Relaxed structures from a DFT study of interstitial Zr in Al3Zr (Pm-3m)

They can include metastable forms and reference structures, such as a clean host or a free molecule. Learned potentials proposed many of the starting structures, and made any amorphous part.

A periodic cell (Al81Zr28), relaxed in r2SCAN:
109
Lattice="12.259 0 0 0 12.259 0 0 0 12.259" pbc="T T T"
Zr 0.051 0.053 0.052
Zr 4.032 0.053 0.052
Zr 0.051 4.034 0.052
Zr 4.032 4.034 0.052
Zr 2.042 2.043 2.042
Al 4.645 2.043 2.042
Al 8.171 2.043 2.042
Al 11.698 2.043 2.042
Al 6.182 4.174 2.042
Al 10.161 4.174 2.042
Al 2.042 4.646 2.042
Al 8.171 6.149 2.042
Al 4.172 6.183 2.042
Al 12.17 6.183 2.042
Al 2.042 8.173 2.042
Al 6.148 8.173 2.042
Al 10.195 8.173 2.042
Al 4.172 10.162 2.042
Al 8.171 10.196 2.042
Al 12.17 10.162 2.042
Al 2.042 11.699 2.042
Al 6.182 12.172 2.042
Al 10.161 12.172 2.042
Zr 0.051 0.053 4.033
Zr 4.032 0.053 4.033
Zr 0.051 4.034 4.033
Zr 4.032 4.034 4.033
Zr 8.171 4.106 4.105
Al 6.124 6.125 4.096
Al 10.219 6.125 4.096
Zr 4.104 8.173 4.105
Zr 8.171 8.173 4.098
Zr 12.238 8.173 4.105
Al 6.124 10.22 4.096
Al 10.219 10.22 4.096
Zr 8.171 12.24 4.105
Al 6.182 2.043 4.173
Al 10.161 2.043 4.173
Al 2.042 6.183 4.173
Al 2.042 10.162 4.173
Al 2.042 2.043 4.645
Al 8.171 2.043 6.149
Al 6.124 4.097 6.125
Al 10.219 4.097 6.125
Al 4.095 6.125 6.125
Al 8.171 6.138 6.137
Al 12.247 6.125 6.125
Al 2.042 8.173 6.149
Al 6.136 8.173 6.137
Al 10.206 8.173 6.137
Al 4.095 10.22 6.125
Al 8.171 10.208 6.137
Al 12.247 10.22 6.125
Al 6.124 12.249 6.125
Al 10.219 12.249 6.125
Al 4.172 2.043 6.182
Al 12.17 2.043 6.182
Al 2.042 4.174 6.182
Al 2.042 12.172 6.182
Al 2.042 2.043 8.172
Al 6.148 2.043 8.172
Al 10.195 2.043 8.172
Zr 4.104 4.106 8.172
Zr 8.171 4.099 8.172
Zr 12.238 4.106 8.172
Al 2.042 6.149 8.172
Al 6.136 6.138 8.172
Al 10.206 6.138 8.172
Zr 4.098 8.173 8.172
Zr 8.171 8.173 8.172
Zr 12.245 8.173 8.172
Al 2.042 10.196 8.172
Al 6.136 10.208 8.172
Al 10.206 10.208 8.172
Zr 4.104 12.24 8.172
Zr 8.171 12.247 8.172
Zr 12.238 12.24 8.172
Al 4.172 2.043 10.161
Al 8.171 2.043 10.195
Al 12.17 2.043 10.162
Al 6.124 4.097 10.219
Al 10.219 4.097 10.219
Al 2.042 4.174 10.161
Al 4.095 6.125 10.219
Al 8.171 6.138 10.207
Al 12.247 6.125 10.219
Al 2.042 8.173 10.195
Al 6.136 8.173 10.207
Al 10.206 8.173 10.207
Al 4.095 10.22 10.219
Al 8.171 10.208 10.207
Al 12.247 10.22 10.219
Al 2.042 12.172 10.162
Al 6.124 12.249 10.219
Al 10.219 12.249 10.219
Al 2.042 2.043 11.698
Al 6.182 2.043 12.171
Al 10.161 2.043 12.171
Zr 8.171 4.106 12.239
Al 6.124 6.125 12.248
Al 10.219 6.125 12.248
Al 2.042 6.183 12.171
Zr 4.104 8.173 12.239
Zr 8.171 8.173 12.246
Zr 12.238 8.173 12.239
Al 2.042 10.162 12.171
Al 6.124 10.22 12.248
Al 10.219 10.22 12.248
Zr 8.171 12.24 12.239

A periodic cell (Al81Zr28), relaxed in r2SCAN:
109
Lattice="12.259 0 0 0 12.259 0 0 0 12.259" pbc="T T T"
Al 6.149 10.227 0.018
Zr 0.019 12.102 0.04
Zr 0.019 8.274 0.1
Al 6.149 0.012 2.042
Al 2.175 0.303 2.042
Al 10.123 0.304 2.042
Zr 0.02 2.093 2.042
Al 4.172 2.092 2.042
Al 8.126 2.092 2.042
Al 2.076 4.105 2.042
Al 6.149 4.093 2.042
Al 10.222 4.105 2.042
Al 0.02 6.109 2.042
Al 4.168 6.112 2.042
Al 8.13 6.112 2.042
Al 2.157 7.898 2.042
Al 10.142 7.896 2.042
Al 6.149 8.203 2.042
Al 1.213 10.221 2.042
Al 4.057 10.234 2.042
Al 8.239 10.234 2.042
Al 11.085 10.221 2.042
Zr 0.019 8.274 3.983
Zr 0.019 12.102 4.044
Zr 4.153 0.014 4.108
Zr 8.145 0.014 4.108
Al 2.061 2.074 4.091
Al 6.149 2.065 4.087
Al 10.238 2.074 4.091
Zr 4.133 4.117 4.11
Zr 8.164 4.116 4.11
Al 2.079 6.145 4.111
Al 6.149 6.143 4.1
Al 10.219 6.145 4.111
Zr 4.136 8.175 4.102
Zr 8.163 8.175 4.102
Al 6.149 10.227 4.065
Zr 0.02 4.186 4.162
Al 2.169 10.221 4.378
Al 10.129 10.221 4.379
Al 6.149 0.03 6.135
Al 10.232 0.05 6.136
Al 2.066 0.05 6.136
Al 0.019 2.043 6.091
Al 4.095 2.063 6.127
Al 8.203 2.063 6.127
Al 2.071 4.092 6.141
Al 6.149 4.101 6.137
Al 10.227 4.092 6.141
Al 4.109 6.145 6.137
Al 8.189 6.145 6.137
Al 0.019 6.174 6.122
Al 2.066 8.161 6.142
Al 6.149 8.176 6.136
Al 10.232 8.161 6.142
Al 0.019 10.22 6.162
Al 4.174 10.229 6.163
Al 8.124 10.229 6.163
Zr 0.019 0.028 8.171
Zr 4.111 0.026 8.171
Zr 8.187 0.026 8.171
Al 2.053 2.063 8.171
Al 6.149 2.063 8.171
Al 10.245 2.063 8.171
Zr 0.019 4.098 8.171
Zr 4.109 4.103 8.171
Zr 8.189 4.102 8.171
Al 2.061 6.141 8.171
Al 6.149 6.14 8.171
Al 10.237 6.141 8.171
Zr 0.019 8.184 8.171
Zr 4.123 8.179 8.171
Zr 8.175 8.179 8.171
Al 2.071 10.231 8.171
Al 6.149 10.232 8.171
Al 10.227 10.231 8.171
Al 6.149 0.03 10.207
Al 10.232 0.05 10.206
Al 2.066 0.05 10.206
Al 4.095 2.063 10.216
Al 8.203 2.063 10.216
Al 2.071 4.092 10.201
Al 6.149 4.101 10.206
Al 10.227 4.092 10.201
Al 4.109 6.145 10.205
Al 8.189 6.145 10.206
Al 0.019 6.174 10.221
Al 2.066 8.161 10.2
Al 6.149 8.176 10.207
Al 10.232 8.161 10.2
Al 0.019 10.22 10.181
Al 4.174 10.229 10.18
Al 8.124 10.229 10.18
Al 0.019 2.043 10.251
Al 2.169 10.221 11.965
Al 10.129 10.221 11.964
Zr 4.153 0.014 12.234
Zr 8.145 0.014 12.235
Zr 4.133 4.117 12.233
Zr 8.164 4.116 12.233
Zr 0.02 4.186 12.181
Al 2.079 6.145 12.232
Al 6.149 6.143 12.242
Al 10.219 6.145 12.232
Zr 4.136 8.175 12.24
Zr 8.163 8.175 12.241
Al 2.061 2.074 12.251
Al 6.149 2.065 12.255
Al 10.238 2.074 12.252

A periodic cell (Al81Zr28), relaxed in r2SCAN:
109
Lattice="12.259 0 0 0 12.259 0 0 0 12.259" pbc="T T T"
Al 2.022 2.043 0.032
Zr 8.148 0.079 0.079
Zr 8.148 4.008 0.079
Al 2.022 0.032 2.043
Al 4.123 2.043 2.043
Al 6.964 2.043 2.043
Al 9.345 2.043 2.043
Zr 12.141 2.043 2.043
Al 2.022 4.054 2.043
Al 6.04 4.392 2.043
Al 10.325 4.382 2.043
Al 0.069 6.166 2.043
Al 4.023 6.159 2.043
Al 8.181 6.159 2.043
Al 2.045 8.173 2.043
Al 6.125 8.173 2.043
Al 10.227 8.173 2.043
Al 0.069 10.18 2.043
Al 4.023 10.187 2.043
Al 8.181 10.187 2.043
Al 6.04 11.954 2.043
Al 10.325 11.964 2.043
Zr 8.148 0.079 4.007
Zr 8.148 4.008 4.007
Al 2.023 2.043 4.054
Zr 4.08 4.109 4.109
Al 2.058 6.146 4.093
Al 6.135 6.144 4.115
Al 10.2 6.151 4.107
Zr 0.008 8.173 4.099
Zr 4.087 8.173 4.102
Zr 8.171 8.173 4.094
Al 2.058 10.2 4.093
Al 6.135 10.202 4.115
Al 10.2 10.194 4.107
Zr 4.08 12.236 4.109
Zr 0.021 4.177 4.176
Zr 0.021 12.169 4.176
Al 6.04 2.043 4.392
Al 10.325 2.043 4.382
Al 2.058 4.093 6.146
Al 6.135 4.115 6.144
Al 4.103 6.137 6.137
Al 8.164 6.114 6.114
Al 12.253 6.149 6.148
Al 2.05 8.173 6.138
Al 6.138 8.173 6.137
Al 10.206 8.173 6.138
Al 4.103 10.209 6.137
Al 8.164 10.232 6.114
Al 12.253 10.197 6.148
Al 6.135 12.23 6.144
Al 2.058 12.252 6.145
Al 0.069 2.043 6.165
Al 4.023 2.043 6.159
Al 8.181 2.043 6.158
Al 10.2 4.108 6.151
Al 10.2 12.238 6.151
Al 2.045 2.043 8.172
Al 6.125 2.043 8.172
Al 10.227 2.043 8.172
Zr 0.008 4.1 8.172
Zr 4.087 4.102 8.172
Zr 8.171 4.094 8.172
Al 2.05 6.138 8.172
Al 6.138 6.137 8.172
Al 10.206 6.138 8.172
Zr 0 8.173 8.172
Zr 4.102 8.173 8.172
Zr 8.166 8.173 8.172
Al 2.05 10.208 8.172
Al 6.138 10.209 8.172
Al 10.206 10.208 8.172
Zr 0.008 12.246 8.172
Zr 4.087 12.243 8.172
Zr 8.171 12.251 8.172
Al 0.069 2.043 10.18
Al 4.023 2.043 10.186
Al 8.181 2.043 10.187
Al 2.058 4.093 10.199
Al 6.135 4.115 10.201
Al 10.2 4.108 10.194
Al 4.103 6.137 10.208
Al 8.164 6.114 10.231
Al 12.253 6.149 10.197
Al 2.05 8.173 10.207
Al 6.138 8.173 10.208
Al 10.206 8.173 10.207
Al 4.103 10.209 10.208
Al 8.164 10.232 10.231
Al 12.253 10.197 10.197
Al 6.135 12.231 10.201
Al 10.2 12.238 10.194
Al 2.058 12.253 10.199
Al 6.04 2.043 11.953
Al 10.325 2.043 11.963
Zr 4.08 4.109 12.236
Zr 0.021 4.176 12.169
Al 6.135 6.144 12.23
Al 10.2 6.151 12.238
Zr 0.008 8.173 12.246
Zr 4.087 8.173 12.243
Al 6.135 10.202 12.23
Al 10.2 10.194 12.238
Zr 0.021 12.169 12.169
Zr 4.08 12.236 12.236
Al 2.058 6.146 12.252
Zr 8.171 8.173 12.251
Al 2.058 10.2 12.252

A periodic cell (Al81Zr28), relaxed in r2SCAN:
109
Lattice="12.259 0 0 0 12.259 0 0 0 12.259" pbc="T T T"
Al 2.047 6.138 0.033
Al 6.13 6.138 0.013
Al 10.212 6.139 0.034
Zr 0 8.174 0.011
Zr 4.091 8.174 0.01
Zr 8.168 8.174 0.01
Al 2.047 10.209 0.033
Al 6.13 10.21 0.013
Al 10.212 10.208 0.034
Al 2.155 2.044 0.286
Al 10.104 2.044 0.288
Al 6.13 4.09 2.048
Al 0 6.094 2.027
Al 4.075 6.129 2.046
Al 8.184 6.129 2.046
Al 2.034 8.174 2.047
Al 6.13 8.174 2.046
Al 10.225 8.174 2.047
Al 4.075 10.218 2.046
Al 8.184 10.218 2.046
Al 0 10.253 2.027
Al 6.13 12.258 2.048
Zr 0 2.044 2.076
Al 4.152 2.044 2.076
Al 8.107 2.044 2.076
Al 2.041 4.093 2.057
Al 10.218 4.093 2.058
Al 2.041 12.254 2.057
Al 10.218 12.254 2.058
Al 2.057 2.044 4.088
Al 6.13 2.044 4.076
Al 10.202 2.044 4.088
Zr 4.114 4.112 4.1
Zr 8.145 4.112 4.1
Al 2.052 6.144 4.075
Al 6.13 6.139 4.084
Al 10.208 6.144 4.075
Zr 0 8.174 4.082
Zr 4.089 8.174 4.086
Zr 8.17 8.174 4.086
Al 2.051 10.203 4.075
Al 6.13 10.208 4.084
Al 10.208 10.203 4.075
Zr 4.114 12.235 4.1
Zr 8.145 12.235 4.1
Zr 0 4.165 4.17
Zr 0 12.183 4.17
Al 0 2.044 6.093
Al 4.149 2.044 6.096
Al 8.11 2.044 6.095
Al 2.059 4.113 6.129
Al 6.13 4.102 6.127
Al 10.2 4.113 6.129
Al 4.09 6.139 6.128
Al 8.169 6.139 6.129
Al 2.041 8.174 6.125
Al 6.13 8.174 6.123
Al 10.218 8.174 6.125
Al 4.09 10.208 6.128
Al 8.169 10.208 6.129
Al 2.059 12.234 6.129
Al 6.13 12.245 6.127
Al 10.2 12.234 6.129
Al 0 6.124 6.158
Al 0 10.223 6.158
Al 2.137 2.044 7.881
Al 10.122 2.044 7.879
Al 2.046 6.145 8.145
Al 10.213 6.145 8.144
Al 2.046 10.203 8.145
Al 10.213 10.202 8.144
Al 6.13 2.044 8.187
Zr 4.116 4.104 8.159
Zr 8.143 4.104 8.159
Al 6.13 6.138 8.159
Zr 0 8.174 8.168
Zr 4.104 8.174 8.162
Zr 8.155 8.174 8.162
Al 6.13 10.209 8.159
Zr 4.116 12.243 8.159
Zr 8.143 12.243 8.159
Zr 0 0.102 8.258
Zr 0 3.986 8.258
Al 6.13 0.02 10.211
Al 1.191 2.044 10.205
Al 4.038 2.044 10.217
Al 8.219 2.044 10.217
Al 11.063 2.044 10.204
Al 6.129 4.068 10.211
Al 2.15 4.38 10.204
Al 10.11 4.382 10.204
Al 0 6.164 10.204
Al 4.154 6.165 10.212
Al 8.104 6.165 10.212
Al 2.052 8.174 10.215
Al 6.13 8.174 10.215
Al 10.207 8.174 10.215
Al 0 10.183 10.204
Al 4.154 10.182 10.212
Al 8.104 10.182 10.212
Al 2.15 11.967 10.204
Al 10.11 11.965 10.204
Zr 0 0.042 12.085
Zr 0 4.046 12.085
Al 6.13 2.044 12.254
Zr 4.134 4.11 12.257
Zr 8.126 4.11 12.256
Zr 4.134 12.237 12.256
Zr 8.126 12.237 12.256
